Relaxed structures: AlAs0.5P0.5/In0.0625Ga0.9375As0.1875P0.8125 on AlAs0.5P0.5(001)

Each layer is strained to the substrate's lattice, and an alloy is one quasirandom cell.

Bulk In0.0625Ga0.9375As0.1875P0.8125, strained in its (001) plane (In0.0625Ga0.9375As0.1875P0.8125), relaxed in r2SCAN+rVV10:
{"group": "Pm", "cell": {"a": 7.869, "b": 7.869, "c": 10.895, "beta": 90.0}, "sites": [["As", "1a", 0.2497, 0, 0.1872], ["As", "1a", 0.2518, 0, 0.685], ["As", "1b", 0.2616, 0.5, 0.195], ["Ga", "1a", 0.5057, 0, 0.0595], ["Ga", "1a", 0.5066, 0, 0.5602], ["Ga", "1a", 0.9935, 0, 0.5602], ["Ga", "1a", 0.9942, 0, 0.0586], ["Ga", "1b", 0.5013, 0.5, 0.564], ["Ga", "1b", 0.5067, 0.5, 0.0605], ["Ga", "1b", 0.9986, 0.5, 0.5637], ["Ga", "2c", 0.2515, 0.2476, 0.3213], ["Ga", "2c", 0.2523, 0.2532, 0.8132], ["Ga", "2c", 0.7477, 0.2489, 0.3138], ["Ga", "2c", 0.7482, 0.2483, 0.8084], ["In", "1b", 0.994, 0.5, 0.0602], ["P", "1a", 0.7484, 0, 0.6854], ["P", "1a", 0.7501, 0, 0.1875], ["P", "1b", 0.25, 0.5, 0.6875], ["P", "1b", 0.7383, 0.5, 0.1953], ["P", "1b", 0.7499, 0.5, 0.6876], ["P", "2c", 0.5025, 0.2492, 0.4408], ["P", "2c", 0.5029, 0.2509, 0.9364], ["P", "2c", 0.997, 0.2508, 0.4387], ["P", "2c", 0.9978, 0.2391, 0.9287]]}

A superlattice of the two layers (24 Al, 19 As, 22 Ga, 2 In and 29 P atoms), relaxed in r2SCAN:
96
Lattice="7.8687 0 0 0 7.8687 0 0 0 33.0235" pbc="T T T"
Al 3.941 0 0.65
Al 0.025 3.944 0.694
Al 3.907 3.934 0.725
Al 7.858 7.859 0.651
P 1.961 3.943 2.069
As 5.905 3.943 2.107
As 1.968 7.86 2.069
As 5.897 7.86 2.091
Al 1.965 2.015 3.44
Al 5.903 1.965 3.506
Al 2.001 5.854 3.472
Al 5.864 5.903 3.538
As 0.02 1.982 4.903
As 3.913 1.981 4.898
As 0.018 5.888 4.897
P 3.913 5.886 4.88
Al 0.003 3.938 6.348
Al 3.93 3.984 6.297
Al 3.885 7.818 6.251
Al 0.052 7.866 6.302
P 1.982 3.95 7.659
P 5.886 3.951 7.658
P 1.983 7.853 7.657
As 5.889 7.855 7.653
Al 2.011 1.967 8.967
Al 5.858 2.013 9.015
Al 1.969 5.902 9.011
Al 5.903 5.859 9.059
As 0.019 1.98 10.381
P 3.916 1.973 10.362
P 0.02 5.888 10.376
P 3.918 5.898 10.36
Al 3.882 3.938 11.694
Al 0.01 7.819 11.744
Al 3.928 7.867 11.688
Al 0.058 3.984 11.782
P 2.011 3.954 13.133
As 5.865 3.953 13.093
As 5.884 7.851 13.137
As 1.99 7.853 13.165
Al 1.996 2.029 14.509
Al 5.882 1.989 14.511
Al 2.049 5.844 14.565
Al 5.829 5.88 14.567
As 7.867 2.077 15.876
As 7.867 5.796 15.873
As 3.945 1.973 15.977
P 3.946 5.89 15.998
In 7.841 -0.001 17.379
Ga 7.82 3.941 17.417
Ga 3.984 3.969 17.392
Ga 3.968 7.829 17.375
As 1.973 3.94 18.788
P 5.895 3.942 18.792
P 5.808 7.861 18.83
As 2.061 7.862 18.863
Ga 5.875 1.965 20.135
Ga 1.987 1.984 20.231
Ga 1.978 5.884 20.243
Ga 5.884 5.903 20.152
P 3.957 1.968 21.53
P 7.842 1.957 21.493
P 3.956 5.899 21.533
P 7.842 5.91 21.51
Ga 3.987 3.933 22.823
Ga 7.815 3.93 22.819
Ga 3.944 0 22.869
Ga 7.857 0.003 22.861
P 1.965 0.001 24.205
P 5.901 0.001 24.205
As 1.979 3.933 24.178
P 5.889 3.933 24.182
Ga 5.885 1.979 25.516
Ga 5.886 5.889 25.514
Ga 1.982 1.939 25.571
Ga 1.982 5.929 25.569
P 7.847 2.047 26.824
P 7.847 5.821 26.823
P 3.958 1.956 26.905
P 3.958 5.912 26.905
Ga 3.978 3.933 28.231
Ga 7.82 3.934 28.223
Ga 3.994 0.001 28.262
In 7.811 -0.001 28.264
As 1.963 3.933 29.612
P 5.899 3.933 29.617
As 2.059 0.001 29.71
P 5.805 0 29.749
Ga 5.882 2.001 31.017
Ga 5.877 5.866 31.012
Ga 1.977 1.991 31.075
Ga 1.983 5.877 31.07
P 3.942 1.999 32.395
P 7.854 1.981 32.37
P 3.942 5.869 32.395
P 7.855 5.888 32.354
